Relaxed structures from a DFT study of the reaction OH* + MeSO3H → O3SMe* + H2O (surface group's replacement) on hydroxylated bixbyite In2O3(111), with 3.4 bridging OH per nm²

They can include metastable forms and reference structures, such as a clean host or a free molecule. Learned potentials proposed many of the starting structures, and made any amorphous part.

A slab (CH16In48O81S), relaxed in r2SCAN+rVV10 with the first 49 atoms held:
147
Lattice="14.3236 0 0 -7.1618 12.4046 0 0 0 30" pbc="T T F"
H 4.276 0.312 6.001
H 11.913 3.546 6
H 5.291 8.563 6
H 0.086 6.326 6.257
H -1.729 9.163 6.256
H 1.632 9.319 6.257
O 4.125 0.157 6.938
O 12.12 3.493 6.937
O 5.232 8.755 6.94
O -0.043 6.332 7.211
O 1.694 9.202 7.21
O -1.659 9.272 7.21
O 3.449 5.996 7.622
O -3.696 6.416 7.621
O 0.241 12.394 7.621
O 8.838 3.029 7.812
O 5.363 3.233 7.812
O 7.277 6.14 7.812
O 10.528 0.13 7.859
O 2.008 3.218 7.858
O 8.942 9.052 7.859
In -1.904 5.331 8.169
In 3.492 8.091 8.17
In -1.595 11.385 8.169
In 3.666 1.933 8.328
In 7.031 1.986 8.265
In 10.812 2.209 8.328
In 9.084 5.096 8.264
In 5.364 5.319 8.264
In 7 8.26 8.328
In -0.003 8.269 8.389
In 1.7 5.216 8.525
In -3.497 8.32 8.525
In 1.79 11.269 8.525
In 0.347 2.245 8.673
In -5.394 10.978 8.673
In 5.04 11.583 8.672
O 1.87 0.644 8.817
O 12.826 1.298 8.816
O 6.782 10.46 8.818
O -0.257 4.351 9.133
O 3.517 10.007 9.134
O -3.268 10.448 9.133
O 5.279 0.783 9.196
O 11.002 4.181 9.196
O 5.198 7.437 9.195
O -1.653 7.294 9.305
O 1.667 7.327 9.305
O -0.021 10.185 9.306
O 7.337 2.212 10.347
O 5.464 4.949 10.323
O 8.722 5.172 10.342
O 3.473 2.353 10.508
O 7.451 8.203 10.528
O 10.54 1.826 10.568
O 1.952 4.897 10.678
O -3.908 8.261 10.687
O 1.952 11.658 10.722
O 0.309 2.032 10.833
O -5.56 11.139 10.835
O 5.261 11.646 10.841
In 2.063 0.872 11.146
In 12.559 1.353 11.132
In 5.405 1.301 11.19
In 10.481 4.01 11.221
In 5.573 7.068 11.208
In 6.888 10.177 11.164
In 0.02 4.159 11.288
In -3.586 10.325 11.301
In 3.575 10.347 11.322
In 7.166 4.102 11.383
In 3.821 4.23 11.448
In 1.792 6.941 11.449
In 8.904 6.963 11.465
In -2.066 7.377 11.454
In 0.259 10.487 11.456
In 8.767 1.183 11.59
O -0.28 6.268 11.768
O 1.882 9.044 11.782
O -1.603 9.533 11.774
O -1.903 3.405 11.883
O -3.26 12.384 11.934
O 5.185 9.043 11.952
O 6.856 0.054 12.128
O 10.84 5.897 12.134
O 3.764 6.438 12.123
O 5.555 3.058 12.345
O 8.876 3.247 12.442
O 6.999 6.011 12.377
O 12.74 0.945 13.251
O 1.654 0.993 13.281
O 7.214 10.461 13.284
O -3.912 10.175 13.442
O 0.299 3.98 13.46
O 3.305 4.099 13.453
O 9.03 7.449 13.467
O 3.597 10.697 13.516
O 9.068 0.71 13.7
O 1.494 7.008 13.796
O -1.877 7.612 13.773
In 2.094 9.109 13.948
O 0.34 10.23 13.864
In -1.618 3.115 14.019
In -0.332 6.066 13.955
In -1.817 9.663 13.952
In 5.372 9.419 14.122
In -3.732 12.343 14.085
In -7.116 12.383 14.188
In 7.127 0.048 14.276
In 3.492 6.085 14.324
In 10.653 6.314 14.331
In 10.998 0.251 14.389
In 5.167 3.214 14.422
In 8.751 9.271 14.443
In 1.891 2.946 14.468
In 7.283 6.273 14.455
In 8.918 2.923 14.585
O 6.933 2.157 14.783
O 10.954 2.375 14.774
O -1.962 5.084 14.797
O 3.773 8.17 14.768
O -1.913 11.569 14.798
O 8.951 5.04 14.924
O 5.442 5.271 14.883
O 3.649 1.841 15.032
O 6.919 8.286 15.029
O 5.581 11.402 15.316
O 0.05 1.946 15.378
O -5.464 11.402 15.381
O 2.163 4.809 15.685
O -4.073 8.143 15.672
H -0.079 1.971 16.332
H 5.422 11.421 16.267
H -5.406 11.534 16.333
O 0.2 12.116 16.499
O 10.634 0.129 16.592
H 2.315 4.801 16.634
H -4.179 8.026 16.62
H -0.743 12.024 16.694
H 7.658 0.582 16.839
O 8.959 1.904 16.788
H 11.589 2.809 16.927
S 10.025 1.154 17.497
C 11.295 2.332 17.86
H 12.115 1.798 18.337
H 10.868 3.056 18.552
O 9.586 0.579 18.735

A slab (CH14In48O80S), relaxed in r2SCAN+rVV10 with the first 49 atoms held:
144
Lattice="14.3236 0 0 -7.1618 12.4046 0 0 0 30" pbc="T T F"
H 4.276 0.312 6.001
H 11.913 3.546 6
H 5.291 8.563 6
H 0.086 6.326 6.257
H -1.729 9.163 6.256
H 1.632 9.319 6.257
O 4.125 0.157 6.938
O 12.12 3.493 6.937
O 5.232 8.755 6.94
O -0.043 6.332 7.211
O 1.694 9.202 7.21
O -1.659 9.272 7.21
O 3.449 5.996 7.622
O -3.697 6.417 7.621
O 0.241 12.394 7.621
O 8.838 3.029 7.812
O 5.363 3.233 7.812
O 7.277 6.14 7.812
O 10.528 0.131 7.859
O 2.008 3.218 7.858
O 8.942 9.053 7.859
In -1.904 5.331 8.169
In 3.492 8.091 8.17
In -1.595 11.385 8.169
In 3.666 1.933 8.328
In 7.031 1.986 8.265
In 10.812 2.209 8.328
In 9.084 5.096 8.264
In 5.364 5.319 8.264
In 7 8.26 8.328
In -0.003 8.269 8.389
In 1.7 5.216 8.525
In -3.497 8.32 8.525
In 1.79 11.269 8.525
In 0.347 2.245 8.673
In -5.394 10.978 8.673
In 5.04 11.583 8.672
O 1.87 0.644 8.817
O 12.826 1.298 8.816
O 6.782 10.46 8.818
O -0.257 4.351 9.133
O 3.517 10.007 9.134
O -3.268 10.448 9.133
O 5.279 0.783 9.196
O 11.002 4.181 9.196
O 5.197 7.437 9.195
O -1.653 7.294 9.305
O 1.667 7.327 9.305
O -0.021 10.185 9.306
O 7.321 2.249 10.326
O 5.458 4.94 10.324
O 8.726 5.202 10.334
O 10.551 1.839 10.535
O 3.476 2.349 10.524
O 7.451 8.216 10.525
O 1.939 4.887 10.687
O -3.907 8.276 10.689
O 1.96 11.644 10.7
O 0.3 2.027 10.842
O -5.56 11.14 10.848
O 5.253 11.647 10.849
In 12.551 1.35 11.143
In 2.055 0.872 11.17
In 5.396 1.305 11.19
In 10.503 4.044 11.208
In 5.567 7.073 11.206
In 6.885 10.188 11.169
In 0.006 4.148 11.309
In -3.581 10.332 11.311
In 3.565 10.318 11.327
In 7.164 4.13 11.367
In 8.761 1.194 11.477
In 3.817 4.228 11.455
In 1.79 6.937 11.465
In 8.904 6.985 11.462
In -2.057 7.39 11.455
In 0.275 10.474 11.458
O -0.29 6.256 11.779
O 1.889 9.023 11.806
O -1.609 9.529 11.767
O -1.926 3.389 11.935
O 5.2 9.044 11.942
O -3.265 12.387 11.952
O 6.859 0.067 12.082
O 10.846 5.923 12.133
O 3.767 6.408 12.11
O 5.602 3.043 12.378
O 8.891 3.293 12.382
O 6.999 6.029 12.376
O 1.649 0.982 13.314
O 12.695 0.951 13.277
O 7.19 10.485 13.316
O 9.098 0.791 13.524
O 0.276 3.952 13.486
O 3.328 4.069 13.459
O 9.033 7.476 13.464
O -3.88 10.195 13.488
O 3.588 10.659 13.508
O 1.492 6.985 13.817
O -1.859 7.625 13.805
O 0.351 10.274 13.754
In -1.765 9.687 13.947
In -0.338 6.041 13.962
In 2.087 9.082 14.046
In -1.67 3.069 14.093
In 5.373 9.409 14.114
In -3.696 12.34 14.112
In 7.214 0.042 14.22
In -7.148 12.397 14.231
In 3.515 6.049 14.318
In 10.659 6.342 14.327
In 10.925 0.199 14.357
In 5.221 3.17 14.448
In 1.896 2.935 14.469
In 8.959 2.945 14.46
In 7.286 6.284 14.451
In 8.76 9.287 14.466
O 3.844 8.097 14.688
O -1.996 5.058 14.777
O -1.815 11.609 14.8
O 7.038 2.107 14.883
O 8.962 5.036 14.889
O 5.484 5.221 14.892
O 3.676 1.834 15.042
O 10.905 2.26 14.98
O 6.935 8.296 15.042
O 0.026 1.942 15.399
O -5.482 11.407 15.407
O 5.456 11.485 15.368
O 2.189 4.775 15.692
O -4.098 8.119 15.701
O 2.007 11.987 15.904
O 1.731 9.587 16.252
H 5.282 11.332 16.308
H -0.127 1.943 16.35
H -5.425 11.519 16.362
H 2.342 4.765 16.641
H -4.247 7.963 16.638
S 2.179 10.85 16.863
O 3.509 10.822 17.424
H 0.025 11.229 17.719
C 1.021 11.169 18.157
H 1.295 12.11 18.628
H 1.082 10.348 18.867

A slab (CH14In48O80S), relaxed in r2SCAN+rVV10 with the first 49 atoms held:
144
Lattice="14.3236 0 0 -7.1618 12.4046 0 0 0 30" pbc="T T F"
H 4.276 0.312 6.001
H 11.913 3.546 6
H 5.291 8.563 6
H 0.086 6.326 6.257
H -1.729 9.163 6.256
H 1.632 9.319 6.257
O 4.125 0.157 6.938
O 12.12 3.493 6.937
O 5.232 8.755 6.94
O -0.043 6.332 7.211
O 1.694 9.202 7.21
O -1.659 9.272 7.21
O 3.449 5.996 7.622
O -3.697 6.417 7.621
O 0.241 12.394 7.621
O 8.838 3.029 7.812
O 5.363 3.233 7.812
O 7.277 6.14 7.812
O 10.528 0.131 7.859
O 2.008 3.218 7.858
O 8.942 9.053 7.859
In -1.904 5.331 8.169
In 3.492 8.091 8.17
In -1.595 11.385 8.169
In 3.666 1.933 8.328
In 7.031 1.986 8.265
In 10.812 2.209 8.328
In 9.084 5.096 8.264
In 5.364 5.319 8.264
In 7 8.26 8.328
In -0.003 8.269 8.389
In 1.7 5.216 8.525
In -3.497 8.32 8.525
In 1.79 11.269 8.525
In 0.347 2.245 8.673
In -5.394 10.978 8.673
In 5.04 11.583 8.672
O 1.87 0.644 8.817
O 12.826 1.298 8.816
O 6.782 10.46 8.818
O -0.257 4.351 9.133
O 3.517 10.007 9.134
O -3.268 10.448 9.133
O 5.279 0.783 9.196
O 11.002 4.181 9.196
O 5.197 7.437 9.195
O -1.653 7.294 9.305
O 1.667 7.327 9.305
O -0.021 10.185 9.306
O 7.333 2.242 10.328
O 5.467 4.939 10.322
O 8.726 5.183 10.341
O 3.478 2.358 10.513
O 7.452 8.207 10.53
O 10.543 1.829 10.556
O 1.944 4.89 10.683
O -3.912 8.267 10.686
O 1.96 11.645 10.717
O 0.305 2.037 10.835
O -5.566 11.136 10.845
O 5.251 11.65 10.85
In 2.058 0.873 11.143
In 12.561 1.363 11.113
In 5.398 1.306 11.188
In 10.496 4.032 11.209
In 5.578 7.063 11.202
In 6.886 10.186 11.164
In 0.008 4.16 11.304
In -3.576 10.322 11.322
In 3.566 10.315 11.316
In 7.166 4.114 11.371
In 3.822 4.232 11.45
In 8.751 1.177 11.53
In 1.795 6.937 11.459
In 8.908 6.973 11.467
In -2.06 7.4 11.464
In 0.259 10.48 11.478
O -0.288 6.26 11.769
O 1.91 9.022 11.794
O -1.619 9.533 11.791
O -1.922 3.395 11.929
O 5.2 9.04 11.931
O -3.278 12.39 11.914
O 6.876 0.103 12.1
O 10.836 5.911 12.132
O 3.778 6.414 12.105
O 5.593 3.046 12.377
O 8.896 3.244 12.403
O 7.004 6.013 12.379
O 12.74 0.973 13.239
O 1.643 1 13.288
O 7.169 10.487 13.319
O 0.283 3.97 13.48
O 3.328 4.087 13.453
O 9.021 7.458 13.476
O -3.909 10.185 13.479
O 3.624 10.673 13.523
O 9.081 0.731 13.662
O 0.357 10.282 13.7
O 1.502 6.98 13.79
O -1.874 7.606 13.767
In -0.339 6.064 13.957
In 2.079 9.082 14.017
In -1.765 9.667 14.039
In -1.649 3.097 14.083
In 5.381 9.383 14.091
In -3.735 12.358 14.067
In 0.037 0 14.213
In 11.009 0.234 14.248
In 7.135 0.059 14.268
In 3.515 6.062 14.31
In -3.658 6.336 14.324
In 5.206 3.186 14.448
In 8.954 2.941 14.488
In 1.897 2.96 14.466
In 7.295 6.278 14.456
In 8.76 9.282 14.462
O 3.835 8.114 14.693
O -1.898 11.656 14.686
O -1.984 5.063 14.793
O 7.022 2.148 14.886
O 8.972 5.025 14.894
O 5.479 5.24 14.898
O 3.651 1.855 15.038
O 10.931 2.253 14.966
O 6.933 8.298 15.047
O 0.03 1.957 15.387
O -5.501 11.418 15.406
O 5.465 11.561 15.394
O 2.187 4.8 15.696
O -4.103 8.106 15.668
O 1.64 9.401 16.217
O -0.807 9.488 16.246
H -0.113 1.976 16.339
O 0.542 11.579 16.327
H 5.485 11.515 16.355
H -5.407 11.564 16.353
H 2.384 4.766 16.636
H -3.96 8.116 16.617
S 0.44 10.145 16.649
C 0.469 10.073 18.411
H 0.404 9.028 18.705
H 1.401 10.516 18.752
H -0.383 10.637 18.782

A slab (CH14In48O80S), relaxed in r2SCAN+rVV10 with the first 49 atoms held:
144
Lattice="14.3236 0 0 -7.1618 12.4046 0 0 0 30" pbc="T T F"
H 4.276 0.312 6.001
H 11.913 3.546 6
H 5.291 8.563 6
H 0.086 6.326 6.257
H -1.729 9.163 6.256
H 1.632 9.319 6.257
O 4.125 0.157 6.938
O 12.12 3.493 6.937
O 5.232 8.755 6.94
O -0.043 6.332 7.211
O 1.694 9.202 7.21
O -1.659 9.272 7.21
O 3.449 5.996 7.622
O -3.696 6.416 7.621
O 0.241 12.394 7.621
O 8.838 3.029 7.812
O 5.363 3.233 7.812
O 7.277 6.14 7.812
O 10.528 0.13 7.859
O 2.008 3.218 7.858
O 8.942 9.052 7.859
In -1.904 5.331 8.169
In 3.492 8.091 8.17
In -1.595 11.385 8.169
In 3.666 1.933 8.328
In 7.031 1.986 8.265
In 10.812 2.209 8.328
In 9.084 5.096 8.264
In 5.364 5.319 8.264
In 7 8.26 8.328
In -0.003 8.269 8.389
In 1.7 5.216 8.525
In -3.497 8.32 8.525
In 1.79 11.269 8.525
In 0.347 2.245 8.673
In -5.394 10.978 8.673
In 5.04 11.583 8.672
O 1.87 0.644 8.817
O 12.826 1.298 8.816
O 6.782 10.46 8.818
O -0.257 4.351 9.133
O 3.517 10.007 9.134
O -3.268 10.448 9.133
O 5.279 0.783 9.196
O 11.002 4.181 9.196
O 5.198 7.437 9.195
O -1.653 7.294 9.305
O 1.667 7.327 9.305
O -0.021 10.185 9.306
O 7.335 2.226 10.336
O 5.462 4.941 10.322
O 8.725 5.18 10.339
O 3.477 2.355 10.514
O 7.453 8.205 10.523
O 10.543 1.829 10.557
O 1.941 4.894 10.686
O -3.911 8.264 10.683
O 1.957 11.648 10.717
O 0.301 2.031 10.838
O -5.562 11.142 10.837
O 5.257 11.648 10.847
In 2.061 0.874 11.146
In 12.552 1.353 11.139
In 5.403 1.303 11.189
In 10.497 4.026 11.209
In 5.572 7.067 11.204
In 6.888 10.181 11.158
In 0.009 4.154 11.305
In -3.586 10.326 11.3
In 3.571 10.326 11.327
In 7.164 4.11 11.367
In 3.818 4.231 11.45
In 1.792 6.946 11.462
In 8.904 6.97 11.46
In -2.062 7.385 11.452
In 0.27 10.48 11.474
In 8.763 1.174 11.55
O -0.284 6.264 11.776
O 1.899 9.032 11.807
O -1.613 9.528 11.754
O -1.92 3.394 11.929
O 5.201 9.04 11.937
O -3.267 12.385 11.93
O 6.863 0.079 12.117
O 10.843 5.909 12.131
O 3.768 6.421 12.11
O 5.584 3.049 12.368
O 8.892 3.255 12.402
O 7 6.012 12.374
O 1.655 1.001 13.285
O 12.712 0.959 13.272
O 7.209 10.471 13.288
O 0.281 3.968 13.481
O 3.321 4.093 13.455
O 9.026 7.456 13.463
O -3.903 10.178 13.45
O 3.615 10.678 13.512
O 9.077 0.733 13.658
O 1.491 7.006 13.823
O -1.872 7.62 13.787
O 0.331 10.258 13.762
In -1.79 9.681 13.934
In -0.336 6.057 13.958
In 2.089 9.111 14.034
In -1.657 3.088 14.084
In 5.384 9.406 14.101
In -3.721 12.348 14.084
In -7.116 12.396 14.188
In 7.125 0.065 14.28
In 3.507 6.072 14.315
In 10.659 6.333 14.324
In 10.981 0.211 14.379
In 5.2 3.201 14.44
In 7.287 6.28 14.449
In 8.76 9.279 14.445
In 8.953 2.938 14.486
In 1.896 2.952 14.466
O 3.831 8.123 14.708
O -1.984 5.071 14.786
O -1.89 11.596 14.764
O 7.006 2.164 14.861
O 8.963 5.033 14.899
O 5.469 5.251 14.896
O 3.664 1.848 15.028
O 10.924 2.286 14.959
O 6.936 8.295 15.042
O 5.58 11.452 15.335
O 0.042 1.95 15.385
O -5.46 11.414 15.381
O 2.185 4.793 15.697
O -4.091 8.126 15.686
O 1.875 9.815 16.246
H -0.098 1.963 16.338
H 5.496 11.401 16.293
H -5.38 11.551 16.331
O 0.66 11.946 16.378
O 3.094 11.928 16.451
H 2.371 4.762 16.64
H -4.224 7.986 16.628
S 1.855 11.188 16.754
C 1.799 11.053 18.509
H 0.889 10.518 18.771
H 2.678 10.501 18.834
H 1.789 12.058 18.923

A slab (CH14In48O80S), relaxed in r2SCAN+rVV10 with the first 49 atoms held:
144
Lattice="14.3236 0 0 -7.1618 12.4046 0 0 0 30" pbc="T T F"
H 4.276 0.312 6.001
H 11.913 3.546 6
H 5.291 8.563 6
H 0.086 6.326 6.257
H -1.729 9.163 6.256
H 1.632 9.319 6.257
O 4.125 0.157 6.938
O 12.12 3.493 6.937
O 5.232 8.755 6.94
O -0.043 6.332 7.211
O 1.694 9.202 7.21
O -1.659 9.272 7.21
O 3.449 5.996 7.622
O -3.696 6.416 7.621
O 0.241 12.394 7.621
O 8.838 3.029 7.812
O 5.363 3.233 7.812
O 7.277 6.14 7.812
O 10.528 0.13 7.859
O 2.008 3.218 7.858
O 8.942 9.052 7.859
In -1.904 5.331 8.169
In 3.492 8.091 8.17
In -1.595 11.385 8.169
In 3.666 1.933 8.328
In 7.031 1.986 8.265
In 10.812 2.209 8.328
In 9.084 5.096 8.264
In 5.364 5.319 8.264
In 7 8.26 8.328
In -0.003 8.269 8.389
In 1.7 5.216 8.525
In -3.497 8.32 8.525
In 1.79 11.269 8.525
In 0.347 2.245 8.673
In -5.394 10.978 8.673
In 5.04 11.583 8.672
O 1.87 0.644 8.817
O 12.826 1.298 8.816
O 6.782 10.46 8.818
O -0.257 4.351 9.133
O 3.517 10.007 9.134
O -3.268 10.448 9.133
O 5.279 0.783 9.196
O 11.002 4.181 9.196
O 5.198 7.437 9.195
O -1.653 7.294 9.305
O 1.667 7.327 9.305
O -0.021 10.185 9.306
O 7.337 2.214 10.346
O 5.464 4.949 10.323
O 8.722 5.173 10.342
O 3.473 2.353 10.508
O 7.452 8.203 10.527
O 10.54 1.826 10.564
O 1.949 4.895 10.681
O -3.909 8.264 10.687
O 1.954 11.657 10.72
O 0.307 2.033 10.833
O -5.562 11.139 10.837
O 5.26 11.644 10.84
In 2.063 0.873 11.146
In 12.557 1.354 11.13
In 5.407 1.298 11.192
In 10.486 4.013 11.219
In 5.574 7.064 11.205
In 6.888 10.177 11.163
In 0.013 4.156 11.295
In -3.585 10.327 11.303
In 3.575 10.339 11.313
In 7.168 4.101 11.384
In 3.821 4.229 11.446
In 1.79 6.939 11.449
In 8.905 6.964 11.463
In -2.066 7.382 11.454
In 0.26 10.493 11.461
In 8.763 1.182 11.586
O -0.283 6.266 11.768
O 1.882 9.04 11.778
O -1.603 9.533 11.772
O -1.91 3.4 11.903
O 5.19 9.037 11.948
O -3.263 12.384 11.931
O 6.857 0.058 12.135
O 10.839 5.904 12.132
O 3.764 6.44 12.124
O 5.554 3.06 12.343
O 8.886 3.253 12.44
O 6.999 6.01 12.378
O 12.742 0.94 13.244
O 1.658 0.994 13.28
O 7.207 10.462 13.291
O -3.909 10.177 13.449
O 0.29 3.976 13.469
O 3.306 4.102 13.452
O 9.024 7.451 13.467
O 3.61 10.684 13.499
O 9.069 0.717 13.682
O 1.492 7.004 13.799
O -1.877 7.618 13.778
In 2.094 9.107 13.944
O 0.348 10.231 13.854
In -0.338 6.063 13.951
In -1.804 9.67 13.951
In -1.633 3.104 14.051
In 5.372 9.413 14.112
In -3.721 12.347 14.086
In -7.111 12.388 14.186
In 7.118 0.059 14.306
In 3.491 6.084 14.322
In 10.651 6.318 14.329
In 11 0.232 14.354
In 5.173 3.213 14.421
In 8.753 9.273 14.445
In 1.89 2.949 14.464
In 7.284 6.272 14.453
In 8.94 2.921 14.575
O 6.947 2.168 14.77
O 10.962 2.319 14.844
O -1.973 5.084 14.787
O 3.771 8.172 14.776
O -1.895 11.579 14.776
O 8.953 5.036 14.92
O 5.443 5.272 14.889
O 3.648 1.848 15.029
O 6.916 8.289 15.035
O 5.563 11.438 15.33
O 0.051 1.945 15.376
O -5.465 11.406 15.382
O 2.168 4.808 15.693
O -4.087 8.134 15.68
H -0.102 1.972 16.327
H 5.468 11.41 16.288
H -5.39 11.545 16.332
O 0.707 12.078 16.407
O 3.132 12.207 16.477
H 2.354 4.776 16.635
H -4.202 8.006 16.625
O 8.961 1.84 16.808
S 9.025 0.397 16.964
C 8.994 0.064 18.694
H 1.891 11.393 18.839
H 8.059 0.458 19.085
H 9.844 0.568 19.148
